Relaxed surfaces of Al2CdS3Se (Pnma)

Miller indices refer to the conventional cell with roughly a = 6.5 Å, b = 7.5 Å, c = 13.3 Å. A slab's termination, or an adsorbate's site, needn't be the most stable one. Unless it was free, the lattice is the bulk crystal's, which may come from another functional.

A (001) slab (8 Al, 4 Cd, 12 S and 4 Se atoms), relaxed in r2SCAN+rVV10:
28
Lattice="6.5591 0 0 0 7.4893 0 0 0 25.465" pbc="T T F"
S 4.774 5.617 7.256
Se 4.388 1.872 7.394
S 1.224 0.236 8.233
S 1.224 3.509 8.233
Al 5.526 0.033 8.276
Al 5.526 3.712 8.276
Cd 2.555 5.617 8.348
Al 0.96 3.764 10.453
Al 0.96 7.47 10.453
S 5.292 3.98 10.565
S 5.292 7.254 10.565
Cd 4.285 1.872 11.338
Se 2.212 5.617 11.261
S 1.726 1.872 11.556
S 5.006 1.872 13.909
Cd 1.005 1.872 14.127
Se 5.492 5.617 14.204
S 2.012 3.98 14.9
S 2.012 7.254 14.9
Al 4.24 3.764 15.012
Al 4.24 7.47 15.012
Cd 5.834 5.617 17.117
Al 2.247 0.033 17.189
S 4.504 0.236 17.232
S 4.504 3.509 17.232
Al 2.247 3.712 17.189
Se 1.108 1.872 18.071
S 1.495 5.617 18.209
